Relaxed structures from a DFT study of Os on Al's site in AlN (P63mc)

They can include metastable forms and reference structures, such as a clean host or a free molecule. Learned potentials proposed many of the starting structures, and made any amorphous part.

A periodic cell (Al149N150Os, charge +1), relaxed in DD-r2SCAN (23.6% exact exchange):
300
Lattice="15.468 0 0 -7.734 13.3956 0 0 0 14.8518" pbc="T T T"
Al 0.009 1.792 0.001
Al 3.092 1.788 0
Al 6.176 1.792 0.001
Al 9.236 1.835 0.029
Al 12.417 1.835 0.029
Al -1.542 4.476 0.002
Al 1.547 4.465 0
Al 4.637 4.465 0
Al 7.726 4.476 0.002
Al 10.826 4.475 0.002
Al -3.096 7.145 0
Al -0.007 7.134 0.002
Al 3.092 7.133 0.001
Al 6.192 7.134 0.002
Al 9.281 7.145 0
Al -4.642 9.822 0
Al -1.557 9.819 0.002
Al 1.525 9.761 0.029
Al 4.659 9.761 0.029
Al 7.741 9.819 0.002
Al -6.176 12.503 0.002
Al -3.107 12.503 0.002
Al -0.065 12.516 0.029
Al 6.25 12.516 0.029
N 3.092 12.503 1.815
N -0.002 1.786 1.891
N 3.092 1.786 1.89
N 6.186 1.786 1.891
N 9.273 1.791 1.898
N 12.379 1.791 1.898
N -1.548 4.466 1.892
N 1.545 4.465 1.89
N 4.639 4.465 1.89
N 7.733 4.466 1.892
N 10.826 4.465 1.892
N -3.095 7.144 1.89
N -0.002 7.144 1.892
N 3.092 7.145 1.891
N 6.186 7.144 1.892
N 9.279 7.144 1.89
N -4.642 9.824 1.89
N -1.548 9.824 1.892
N 1.544 9.816 1.898
N 4.64 9.816 1.898
N 7.732 9.824 1.892
N -6.188 12.503 1.892
N -3.096 12.503 1.892
N -0.009 12.505 1.898
N 6.193 12.505 1.898
Al 1.547 0.894 2.478
Al 4.637 0.894 2.478
Al 7.727 0.897 2.49
Al 10.826 0.896 2.458
Al 13.926 0.897 2.49
Al 0 3.574 2.478
Al 3.092 3.572 2.476
Al 6.184 3.574 2.478
Al 9.279 3.581 2.486
Al 12.374 3.581 2.486
Al 1.545 6.25 2.478
Al 4.64 6.25 2.478
Al -1.549 6.252 2.479
Al 7.734 6.252 2.479
Al 10.826 6.254 2.477
Al -3.097 8.929 2.477
Al -0.009 8.926 2.486
Al 3.092 8.924 2.49
Al 6.193 8.926 2.486
Al 9.281 8.929 2.477
Al -4.642 11.608 2.479
Al -1.556 11.606 2.486
Al 1.543 11.608 2.458
Al 4.641 11.608 2.458
Al 7.74 11.606 2.486
N 1.545 0.893 4.367
N 4.639 0.893 4.367
N 7.733 0.893 4.374
N 10.826 0.884 4.351
N 13.919 0.893 4.374
N -0.002 3.572 4.367
N 3.092 3.572 4.366
N 6.186 3.572 4.367
N 9.28 3.571 4.372
N 12.372 3.571 4.372
N -1.548 6.251 4.368
N 1.546 6.252 4.367
N 4.639 6.252 4.367
N 7.733 6.251 4.368
N 10.826 6.251 4.366
N -3.095 8.931 4.366
N -0.001 8.932 4.372
N 3.092 8.931 4.374
N 6.185 8.932 4.372
N 9.279 8.931 4.366
N -4.642 11.61 4.368
N -1.547 11.61 4.372
N 1.553 11.614 4.351
N 4.631 11.614 4.351
N 7.731 11.61 4.372
Al 0.001 1.788 4.954
Al 3.092 1.787 4.951
Al 6.183 1.788 4.954
Al 9.282 1.784 4.953
Al 12.37 1.784 4.953
Al -1.547 4.466 4.953
Al 1.546 4.465 4.951
Al 4.638 4.465 4.951
Al 7.731 4.466 4.953
Al 10.826 4.468 4.955
Al -3.095 7.145 4.952
Al -0.001 7.143 4.953
Al 3.092 7.142 4.954
Al 6.185 7.143 4.953
Al 9.28 7.145 4.952
Al -4.642 9.823 4.952
Al -1.551 9.822 4.955
Al 1.546 9.827 4.953
Al 4.639 9.827 4.953
Al 7.735 9.822 4.955
Al -6.187 12.504 4.953
Al -3.096 12.504 4.953
Al 0.002 12.501 4.953
Al 3.092 12.503 4.959
Al 6.182 12.501 4.953
N -0.001 1.786 6.842
N 3.092 1.787 6.841
N 6.185 1.786 6.842
N 9.285 1.783 6.847
N 12.368 1.783 6.847
N -1.548 4.465 6.842
N 1.546 4.465 6.841
N 4.639 4.465 6.841
N 7.732 4.465 6.842
N 10.826 4.467 6.843
N -3.095 7.145 6.842
N -0.001 7.144 6.842
N 3.092 7.144 6.842
N 6.185 7.144 6.842
N 9.28 7.145 6.842
N -4.642 9.824 6.842
N -1.549 9.823 6.843
N 1.545 9.83 6.847
N 4.639 9.83 6.847
N 7.734 9.823 6.843
N -6.189 12.504 6.842
N -3.095 12.504 6.842
N 0.004 12.5 6.847
N 6.181 12.5 6.847
N 3.092 12.503 6.853
Al 1.547 0.894 7.426
Al 4.638 0.894 7.426
Al 7.731 0.894 7.422
Al 10.826 0.891 7.439
Al 13.922 0.894 7.422
Al 0 3.573 7.426
Al 3.092 3.572 7.425
Al 6.185 3.573 7.426
Al 9.28 3.575 7.423
Al 12.373 3.575 7.423
Al -1.549 6.252 7.424
Al 1.545 6.25 7.426
Al 4.639 6.25 7.426
Al 7.733 6.252 7.424
Al 10.826 6.253 7.426
Al -3.096 8.93 7.426
Al -0.004 8.929 7.423
Al 3.092 8.928 7.422
Al 6.188 8.929 7.423
Al 9.281 8.93 7.426
Al -4.642 11.609 7.424
Al -1.55 11.608 7.423
Al 1.547 11.611 7.439
Al 4.637 11.611 7.439
Al 7.735 11.608 7.423
N 1.546 0.893 9.317
N 4.638 0.893 9.317
N 7.729 0.895 9.313
N 10.826 0.886 9.347
N 13.923 0.895 9.313
N -0.001 3.573 9.317
N 3.092 3.572 9.317
N 6.185 3.573 9.317
N 9.279 3.575 9.314
N 12.373 3.575 9.314
N -1.549 6.252 9.315
N 1.545 6.251 9.317
N 4.639 6.251 9.317
N 7.733 6.252 9.315
N 10.826 6.252 9.317
N -3.096 8.93 9.317
N -0.004 8.929 9.314
N 3.092 8.927 9.313
N 6.188 8.929 9.314
N 9.28 8.93 9.317
N -4.642 11.609 9.315
N -1.55 11.608 9.314
N 1.552 11.613 9.347
N 4.633 11.613 9.347
N 7.735 11.608 9.314
Al 0.003 1.789 9.899
Al 3.092 1.787 9.899
Al 6.181 1.789 9.899
Al 9.268 1.795 9.891
Al 12.385 1.795 9.891
Al -1.546 4.468 9.897
Al 1.546 4.465 9.899
Al 4.638 4.465 9.899
Al 7.73 4.468 9.897
Al 10.826 4.468 9.897
Al -3.095 7.145 9.899
Al -0.003 7.141 9.897
Al 3.092 7.139 9.899
Al 6.187 7.141 9.897
Al 9.28 7.145 9.899
Al -4.642 9.823 9.899
Al -1.551 9.822 9.897
Al 1.544 9.809 9.891
Al 4.641 9.809 9.891
Al 7.735 9.822 9.897
Al -6.185 12.503 9.897
Al -3.098 12.503 9.897
Al -0.015 12.509 9.891
Al 3.092 12.503 9.926
Al 6.199 12.509 9.891
N 0.001 1.788 11.793
N 3.092 1.787 11.792
N 6.184 1.788 11.793
N 9.265 1.797 11.782
N 12.387 1.797 11.782
N -1.545 4.468 11.789
N 1.546 4.465 11.792
N 4.638 4.465 11.792
N 7.729 4.468 11.789
N 10.826 4.465 11.791
N -3.095 7.144 11.791
N -0.002 7.14 11.789
N 3.092 7.142 11.793
N 6.186 7.14 11.789
N 9.279 7.144 11.791
N -4.642 9.824 11.791
N -1.548 9.824 11.791
N 1.543 9.806 11.782
N 4.641 9.806 11.782
N 7.732 9.824 11.791
N -6.185 12.504 11.789
N -3.099 12.504 11.789
N -0.017 12.51 11.782
N 6.202 12.51 11.782
N 3.092 12.503 11.917
Al 10.826 0.956 12.329
Al 1.491 11.578 12.329
Al 4.693 11.578 12.329
Al 1.549 0.894 12.373
Al 4.636 0.894 12.373
Al 7.725 0.898 12.372
Al 13.928 0.898 12.372
Al 0.001 3.575 12.373
Al 3.092 3.572 12.374
Al 6.184 3.575 12.373
Al 9.273 3.586 12.371
Al 12.379 3.586 12.371
Al 1.544 6.248 12.373
Al 4.64 6.248 12.373
Al -1.549 6.252 12.373
Al 7.734 6.252 12.373
Al 10.826 6.254 12.374
Al -3.097 8.929 12.374
Al -0.01 8.919 12.371
Al 3.092 8.922 12.372
Al 6.194 8.919 12.371
Al 9.282 8.929 12.374
Al -4.642 11.609 12.373
Al -1.563 11.608 12.371
Al 7.747 11.608 12.371
N 10.826 1.016 14.236
N 1.439 11.549 14.236
N 4.745 11.549 14.236
N 1.546 0.892 14.267
N 4.639 0.892 14.267
N 7.736 0.891 14.269
N 13.916 0.891 14.269
N -0.002 3.573 14.267
N 3.092 3.572 14.266
N 6.187 3.573 14.267
N 9.275 3.588 14.264
N 12.378 3.588 14.264
N -1.55 6.253 14.265
N 1.544 6.252 14.267
N 4.64 6.252 14.267
N 7.735 6.253 14.265
N 10.826 6.254 14.266
N -3.097 8.929 14.266
N -0.012 8.919 14.264
N 3.092 8.935 14.269
N 6.197 8.919 14.264
N 9.281 8.929 14.266
N -4.642 11.607 14.265
N -1.564 11.606 14.264
N 7.748 11.606 14.264
Os 3.092 12.503 14.567

A periodic cell (Al149N150Os, net moment 1 μB), relaxed in DD-r2SCAN (23.6% exact exchange):
300
Lattice="15.468 0 0 -7.734 13.3956 0 0 0 14.8518" pbc="T T T"
Al 3.091 1.784 -0.001
Al 6.186 1.782 0.001
Al 9.282 1.784 -0.001
Al 4.631 4.45 0.001
Al 7.742 4.45 0.001
Al -1.547 4.469 -0.001
Al 1.546 4.466 -0.001
Al 10.827 4.466 -0.001
Al -3.094 7.147 -0.001
Al -0.001 7.147 -0.001
Al 3.094 7.144 0
Al 9.279 7.144 0
Al -4.635 9.824 0
Al -1.547 9.824 -0.001
Al 1.54 9.824 0
Al -6.188 12.513 0.002
Al -3.095 12.502 0.001
Al 0 12.502 0.001
Al 3.093 12.513 0.002
N 6.187 6.876 1.848
N 0.001 1.797 1.891
N 3.092 1.781 1.89
N 6.186 1.777 1.891
N 9.281 1.781 1.89
N 12.372 1.797 1.891
N 4.619 4.42 1.89
N 7.755 4.42 1.89
N -1.547 4.471 1.891
N 1.545 4.468 1.892
N 10.828 4.468 1.892
N -3.094 7.147 1.891
N -0.001 7.147 1.891
N 3.099 7.145 1.894
N 9.274 7.145 1.894
N -4.623 9.827 1.89
N -1.548 9.825 1.89
N 1.528 9.827 1.89
N 4.505 9.949 1.859
N 7.868 9.949 1.859
N -6.175 12.532 1.891
N -3.093 12.502 1.891
N -0.002 12.502 1.891
N 3.08 12.533 1.891
N 6.186 12.529 1.888
Os 6.186 8.851 2.182
Al 1.548 0.906 2.48
Al 4.638 0.89 2.475
Al 7.735 0.89 2.475
Al 10.825 0.906 2.48
Al 13.92 0.913 2.477
Al -0.002 3.58 2.476
Al 3.08 3.555 2.481
Al 6.187 3.561 2.474
Al 9.293 3.555 2.481
Al 12.375 3.58 2.476
Al 4.604 6.185 2.5
Al 7.769 6.185 2.5
Al -1.547 6.255 2.476
Al 1.543 6.253 2.476
Al 10.83 6.253 2.476
Al -3.088 8.933 2.478
Al -0.007 8.933 2.478
Al 3.065 8.936 2.489
Al 9.308 8.936 2.489
Al -4.643 11.615 2.474
Al -1.547 11.61 2.475
Al 1.548 11.615 2.474
Al 4.633 11.667 2.494
Al 7.74 11.667 2.494
N 6.186 8.91 4.318
N 1.545 0.897 4.371
N 4.638 0.892 4.367
N 7.735 0.892 4.367
N 10.828 0.897 4.371
N 13.92 0.901 4.369
N -0.002 3.576 4.368
N 3.088 3.567 4.372
N 6.187 3.567 4.368
N 9.285 3.567 4.372
N 12.375 3.576 4.368
N 4.629 6.234 4.377
N 7.744 6.234 4.377
N -1.547 6.254 4.367
N 1.546 6.252 4.367
N 10.827 6.252 4.367
N -3.094 8.932 4.369
N -0.001 8.932 4.369
N 3.087 8.928 4.369
N 9.286 8.928 4.369
N -4.643 11.61 4.367
N -1.547 11.609 4.367
N 1.548 11.61 4.367
N 4.641 11.624 4.376
N 7.732 11.624 4.376
Al 6.187 7.138 4.924
Al 4.651 9.82 4.913
Al 7.722 9.82 4.913
Al -0.001 1.791 4.953
Al 3.092 1.783 4.956
Al 6.186 1.781 4.951
Al 9.281 1.783 4.956
Al 12.374 1.791 4.953
Al -1.547 4.469 4.952
Al 1.545 4.466 4.953
Al 4.638 4.453 4.96
Al 7.735 4.453 4.96
Al 10.828 4.466 4.953
Al -3.094 7.146 4.952
Al -0.001 7.146 4.952
Al 3.093 7.144 4.957
Al 9.28 7.144 4.957
Al -4.641 9.825 4.954
Al -1.547 9.824 4.953
Al 1.546 9.825 4.954
Al -6.187 12.505 4.957
Al -3.095 12.501 4.95
Al 0 12.501 4.95
Al 3.092 12.505 4.957
Al 6.186 12.51 4.961
N -0.001 1.788 6.844
N 3.093 1.784 6.845
N 6.186 1.783 6.842
N 9.28 1.784 6.845
N 12.374 1.788 6.844
N -1.547 4.467 6.843
N 1.546 4.466 6.843
N 4.64 4.461 6.849
N 7.733 4.461 6.849
N 10.827 4.466 6.843
N -3.094 7.145 6.842
N 0 7.145 6.842
N 3.094 7.144 6.847
N 6.187 7.144 6.829
N 9.279 7.144 6.847
N -4.643 9.823 6.845
N -1.547 9.823 6.844
N 1.548 9.823 6.845
N 4.646 9.82 6.821
N 7.727 9.82 6.821
N -6.188 12.502 6.847
N -3.094 12.501 6.842
N -0.001 12.501 6.842
N 3.093 12.502 6.847
N 6.186 12.506 6.849
Al 1.545 0.893 7.427
Al 4.64 0.891 7.427
Al 7.733 0.891 7.427
Al 10.828 0.893 7.427
Al 13.92 0.896 7.427
Al -0.001 3.574 7.427
Al 3.091 3.57 7.428
Al 6.186 3.567 7.429
Al 9.282 3.57 7.428
Al 12.374 3.574 7.427
Al -1.547 6.253 7.427
Al 1.546 6.252 7.427
Al 4.644 6.251 7.423
Al 7.729 6.251 7.423
Al 10.827 6.252 7.427
Al -3.095 8.931 7.426
Al 0 8.931 7.426
Al 3.1 8.933 7.42
Al 6.186 8.927 7.419
Al 9.273 8.933 7.42
Al -4.641 11.609 7.427
Al -1.547 11.609 7.426
Al 1.546 11.609 7.427
Al 4.641 11.603 7.42
Al 7.732 11.603 7.42
N 1.545 0.893 9.317
N 4.64 0.892 9.317
N 7.733 0.892 9.317
N 10.828 0.893 9.317
N 13.92 0.895 9.316
N -0.001 3.574 9.317
N 3.091 3.571 9.318
N 6.187 3.568 9.317
N 9.282 3.571 9.318
N 12.374 3.574 9.317
N -1.547 6.253 9.317
N 1.546 6.252 9.316
N 4.644 6.252 9.32
N 7.729 6.252 9.32
N 10.827 6.252 9.316
N -3.095 8.931 9.317
N 0 8.931 9.317
N 3.099 8.933 9.318
N 6.186 8.928 9.317
N 9.274 8.933 9.318
N -4.64 11.61 9.316
N -1.547 11.61 9.317
N 1.545 11.61 9.316
N 4.64 11.603 9.317
N 7.733 11.603 9.317
Al -0.001 1.788 9.9
Al 3.093 1.785 9.9
Al 6.186 1.783 9.902
Al 9.28 1.785 9.9
Al 12.374 1.788 9.9
Al -1.547 4.467 9.901
Al 1.546 4.466 9.901
Al 4.64 4.462 9.897
Al 7.733 4.462 9.897
Al 10.827 4.466 9.901
Al -3.094 7.145 9.901
Al -0.001 7.145 9.901
Al 3.093 7.145 9.896
Al 6.187 7.147 9.91
Al 9.28 7.145 9.896
Al -4.642 9.824 9.898
Al -1.547 9.824 9.9
Al 1.547 9.824 9.898
Al 4.645 9.82 9.911
Al 7.728 9.82 9.911
Al -6.188 12.502 9.896
Al -3.094 12.502 9.902
Al -0.001 12.502 9.902
Al 3.093 12.502 9.896
Al 6.187 12.504 9.893
N 0 1.789 11.79
N 3.093 1.784 11.79
N 6.186 1.784 11.793
N 9.28 1.784 11.789
N 12.373 1.789 11.79
N -1.547 4.467 11.792
N 1.546 4.466 11.791
N 4.64 4.46 11.786
N 7.733 4.46 11.786
N 10.827 4.466 11.791
N -3.094 7.145 11.792
N -0.001 7.145 11.792
N 3.09 7.144 11.785
N 6.187 7.149 11.815
N 9.283 7.144 11.785
N -4.642 9.825 11.789
N -1.547 9.824 11.79
N 1.547 9.825 11.789
N 4.65 9.818 11.817
N 7.723 9.818 11.817
N -6.187 12.503 11.786
N -3.095 12.502 11.793
N 0 12.502 11.793
N 3.092 12.503 11.786
N 6.187 12.509 11.781
Al 1.545 0.894 12.373
Al 4.639 0.892 12.376
Al 7.734 0.892 12.376
Al 10.828 0.894 12.373
Al 13.92 0.898 12.373
Al -0.001 3.574 12.376
Al 3.091 3.569 12.373
Al 6.187 3.569 12.375
Al 9.282 3.569 12.373
Al 12.374 3.574 12.376
Al 4.63 6.243 12.367
Al 7.743 6.243 12.367
Al -1.547 6.253 12.376
Al 1.545 6.252 12.376
Al 10.828 6.252 12.376
Al -3.094 8.932 12.374
Al -0.001 8.932 12.374
Al 3.087 8.927 12.374
Al 6.186 8.925 12.421
Al 9.286 8.927 12.374
Al -4.643 11.61 12.376
Al -1.547 11.61 12.376
Al 1.548 11.61 12.376
Al 4.642 11.62 12.368
Al 7.731 11.62 12.368
N 4.621 6.233 14.25
N 7.752 6.233 14.25
N 4.642 11.631 14.249
N 7.731 11.631 14.249
N 1.544 0.898 14.262
N 4.638 0.892 14.267
N 7.735 0.892 14.267
N 10.829 0.898 14.262
N 13.92 0.903 14.264
N -0.002 3.577 14.266
N 3.087 3.567 14.262
N 6.187 3.57 14.268
N 9.287 3.567 14.262
N 12.375 3.577 14.266
N -1.547 6.254 14.267
N 1.545 6.253 14.268
N 10.828 6.253 14.268
N -3.092 8.931 14.264
N -0.003 8.931 14.264
N 3.084 8.927 14.259
N 9.289 8.927 14.259
N -4.644 11.611 14.268
N -1.547 11.61 14.267
N 1.549 11.611 14.268
N 6.186 8.915 14.398
Al 6.187 7.06 14.834
Al 4.597 9.861 14.846
Al 7.776 9.861 14.846
Al 6.186 12.515 14.849
Al 0 1.792 14.85
Al 12.373 1.792 14.85

A periodic cell (Al149N150Os, charge -1, net moment 2 μB), relaxed in DD-r2SCAN (23.6% exact exchange):
300
Lattice="15.468 0 0 -7.734 13.3956 0 0 0 14.8518" pbc="T T T"
Al 0.006 1.79 0.001
Al 3.092 1.79 0.002
Al 6.179 1.79 0.001
Al 9.255 1.818 0.011
Al 12.398 1.818 0.011
Al -1.537 4.477 0.006
Al 1.549 4.464 0.002
Al 4.636 4.464 0.002
Al 7.722 4.477 0.006
Al -3.094 7.144 -0.001
Al -0.006 7.129 0.006
Al 3.092 7.136 0.001
Al 6.191 7.129 0.006
Al 9.278 7.144 -0.001
Al -4.642 9.825 -0.001
Al 1.53 9.786 0.011
Al 4.654 9.787 0.011
Al -6.173 12.506 0.006
Al -3.111 12.506 0.006
Al -0.041 12.508 0.011
Al 6.226 12.508 0.011
N 0.004 1.789 1.895
N 3.092 1.789 1.895
N 6.181 1.789 1.895
N 9.266 1.798 1.9
N 12.387 1.798 1.9
N -1.543 4.469 1.899
N 1.547 4.464 1.895
N 4.637 4.464 1.895
N 7.727 4.469 1.899
N 10.826 4.467 1.893
N -3.094 7.144 1.893
N -0.002 7.138 1.899
N 3.092 7.139 1.895
N 6.187 7.138 1.899
N 9.279 7.144 1.893
N -4.642 9.825 1.893
N -1.549 9.823 1.893
N 1.542 9.806 1.9
N 4.642 9.806 1.9
N 7.734 9.823 1.893
N -6.182 12.506 1.899
N -3.101 12.506 1.899
N -0.018 12.509 1.9
N 3.092 12.503 1.877
N 6.203 12.509 1.9
Al 10.826 0.882 2.427
Al 1.555 11.615 2.427
Al 4.629 11.615 2.427
Al 1.546 0.894 2.478
Al 4.638 0.894 2.478
Al 7.732 0.893 2.477
Al 13.92 0.893 2.477
Al 0 3.573 2.478
Al 3.092 3.572 2.478
Al 6.184 3.573 2.478
Al 9.278 3.575 2.477
Al 12.374 3.575 2.477
Al -1.549 6.252 2.48
Al 1.546 6.25 2.478
Al 4.639 6.25 2.478
Al 7.733 6.252 2.48
Al 10.826 6.251 2.473
Al -3.094 8.931 2.473
Al -0.003 8.928 2.477
Al 3.092 8.93 2.477
Al 6.187 8.928 2.477
Al 9.279 8.931 2.473
Al -4.642 11.609 2.48
Al -1.551 11.609 2.477
Al 7.735 11.609 2.477
N 10.826 0.894 4.347
N 1.545 11.609 4.347
N 4.639 11.609 4.347
N 1.547 0.894 4.369
N 4.638 0.894 4.369
N 7.73 0.895 4.371
N 13.922 0.895 4.371
N 0 3.573 4.369
N 3.092 3.572 4.369
N 6.185 3.573 4.369
N 9.279 3.576 4.37
N 12.373 3.576 4.37
N 1.546 6.25 4.369
N 4.639 6.25 4.369
N -1.549 6.252 4.371
N 7.734 6.252 4.371
N 10.826 6.253 4.366
N -3.096 8.93 4.366
N -0.004 8.929 4.37
N 3.092 8.928 4.371
N 6.189 8.929 4.37
N 9.281 8.93 4.366
N -4.642 11.608 4.371
N -1.551 11.608 4.37
N 7.736 11.608 4.37
Al 9.286 1.783 4.94
Al 12.366 1.783 4.94
Al 10.826 4.467 4.949
Al -1.549 9.823 4.949
Al 1.545 9.831 4.94
Al 4.639 9.831 4.94
Al 7.734 9.823 4.949
Al 0.005 12.499 4.94
Al 3.092 12.503 4.926
Al 6.179 12.499 4.94
Al -0.002 1.786 4.95
Al 3.092 1.786 4.952
Al 6.186 1.786 4.95
Al -1.548 4.465 4.951
Al 1.546 4.465 4.952
Al 4.639 4.465 4.952
Al 7.733 4.465 4.951
Al -3.096 7.145 4.951
Al -0.001 7.145 4.951
Al 3.092 7.145 4.95
Al 6.186 7.145 4.951
Al 9.28 7.145 4.951
Al -4.642 9.822 4.951
Al -6.189 12.503 4.951
Al -3.094 12.503 4.951
N 0 1.787 6.84
N 3.092 1.787 6.842
N 6.184 1.787 6.84
N 9.284 1.785 6.838
N 12.369 1.785 6.838
N -1.547 4.465 6.841
N 1.546 4.465 6.842
N 4.639 4.465 6.842
N 7.732 4.465 6.841
N 10.826 4.468 6.839
N -3.096 7.145 6.843
N -0.001 7.144 6.841
N 3.092 7.143 6.84
N 6.186 7.144 6.841
N 9.28 7.145 6.843
N -4.642 9.823 6.843
N -1.55 9.822 6.839
N 1.545 9.828 6.838
N 4.64 9.828 6.838
N 7.735 9.822 6.839
N -6.188 12.503 6.841
N -3.095 12.503 6.841
N 0.002 12.5 6.838
N 3.092 12.503 6.83
N 6.182 12.5 6.838
Al 1.545 0.893 7.425
Al 4.64 0.893 7.425
Al 7.734 0.893 7.416
Al 10.826 0.885 7.429
Al 13.919 0.893 7.416
Al -0.002 3.572 7.425
Al 3.092 3.572 7.427
Al 6.186 3.572 7.425
Al 9.281 3.571 7.421
Al 12.372 3.571 7.421
Al -1.548 6.252 7.425
Al 1.546 6.252 7.425
Al 4.639 6.252 7.425
Al 7.733 6.252 7.425
Al 10.826 6.251 7.428
Al -3.095 8.931 7.428
Al -0.001 8.932 7.421
Al 3.092 8.932 7.416
Al 6.186 8.932 7.421
Al 9.279 8.931 7.428
Al -4.642 11.609 7.425
Al -1.547 11.609 7.421
Al 1.552 11.614 7.429
Al 4.632 11.614 7.429
Al 7.731 11.609 7.421
N 1.546 0.893 9.314
N 4.638 0.893 9.314
N 7.729 0.895 9.303
N 10.826 0.882 9.331
N 13.923 0.895 9.303
N -0.001 3.573 9.314
N 3.092 3.572 9.316
N 6.185 3.573 9.314
N 9.28 3.574 9.309
N 12.372 3.574 9.309
N -1.549 6.252 9.314
N 1.545 6.251 9.314
N 4.639 6.251 9.314
N 7.734 6.252 9.314
N 10.826 6.251 9.319
N -3.095 8.931 9.319
N -0.004 8.93 9.309
N 3.092 8.926 9.303
N 6.188 8.93 9.309
N 9.279 8.931 9.319
N -4.642 11.609 9.314
N -1.55 11.608 9.309
N 1.555 11.615 9.331
N 4.63 11.615 9.331
N 7.734 11.608 9.309
Al -0.002 1.786 9.9
Al 3.092 1.786 9.902
Al 6.186 1.786 9.9
Al 9.273 1.788 9.896
Al 12.379 1.788 9.896
Al -1.549 4.465 9.9
Al 1.545 4.466 9.902
Al 4.64 4.466 9.902
Al 7.733 4.465 9.9
Al 10.826 4.463 9.904
Al -3.095 7.144 9.904
Al -0.002 7.145 9.9
Al 3.092 7.145 9.9
Al 6.186 7.145 9.9
Al 9.279 7.144 9.904
Al -4.642 9.824 9.904
Al -1.546 9.825 9.904
Al 1.547 9.818 9.895
Al 4.637 9.818 9.896
Al 7.73 9.825 9.904
Al -6.189 12.502 9.9
Al -3.094 12.502 9.9
Al -0.006 12.507 9.895
Al 6.19 12.507 9.896
Al 3.092 12.503 9.957
N 0.003 1.789 11.789
N 3.092 1.788 11.791
N 6.181 1.789 11.789
N 9.262 1.797 11.771
N 12.39 1.797 11.771
N -1.544 4.468 11.787
N 1.547 4.465 11.791
N 4.638 4.465 11.791
N 7.729 4.468 11.787
N 10.826 4.463 11.795
N -3.095 7.144 11.794
N -0.002 7.139 11.787
N 3.092 7.139 11.789
N 6.186 7.14 11.787
N 9.279 7.144 11.794
N -4.642 9.824 11.794
N -1.546 9.825 11.795
N 1.545 9.803 11.771
N 4.639 9.804 11.771
N 7.731 9.825 11.795
N -6.184 12.505 11.787
N -3.1 12.505 11.787
N -0.019 12.512 11.771
N 6.203 12.513 11.771
N 3.092 12.503 11.911
Al 1.546 0.893 12.377
Al 4.638 0.893 12.377
Al 7.733 0.893 12.377
Al 13.92 0.893 12.377
Al 10.826 0.955 12.395
Al -0.001 3.573 12.377
Al 3.092 3.572 12.376
Al 6.186 3.573 12.377
Al 9.273 3.574 12.386
Al 12.38 3.574 12.386
Al 10.826 6.25 12.382
Al -1.547 6.251 12.379
Al 1.545 6.251 12.377
Al 4.639 6.251 12.377
Al 7.731 6.251 12.379
Al -3.093 8.931 12.382
Al 0 8.924 12.386
Al 3.092 8.931 12.377
Al 6.184 8.924 12.386
Al 9.278 8.931 12.382
Al -4.642 11.611 12.379
Al -1.553 11.614 12.386
Al 1.492 11.579 12.395
Al 4.692 11.579 12.395
Al 7.737 11.614 12.386
N 10.827 1.194 14.217
N 1.285 11.459 14.217
N 4.899 11.46 14.217
N 1.553 0.897 14.269
N 4.632 0.897 14.269
N 7.715 0.904 14.265
N 13.938 0.904 14.265
N 0.006 3.577 14.269
N 3.092 3.572 14.268
N 6.179 3.577 14.269
N 9.251 3.613 14.271
N 12.401 3.613 14.271
N 1.545 6.243 14.269
N 4.639 6.243 14.269
N -1.548 6.251 14.268
N 7.732 6.251 14.268
N 10.826 6.255 14.27
N -3.098 8.929 14.27
N -0.023 8.886 14.271
N 3.092 8.91 14.265
N 6.207 8.886 14.271
N 9.282 8.929 14.27
N -4.642 11.61 14.268
N -1.598 11.614 14.271
N 7.782 11.614 14.271
Os 3.091 12.502 14.564
Al 10.826 4.46 14.848
Al -1.544 9.826 14.848
Al 7.728 9.826 14.848
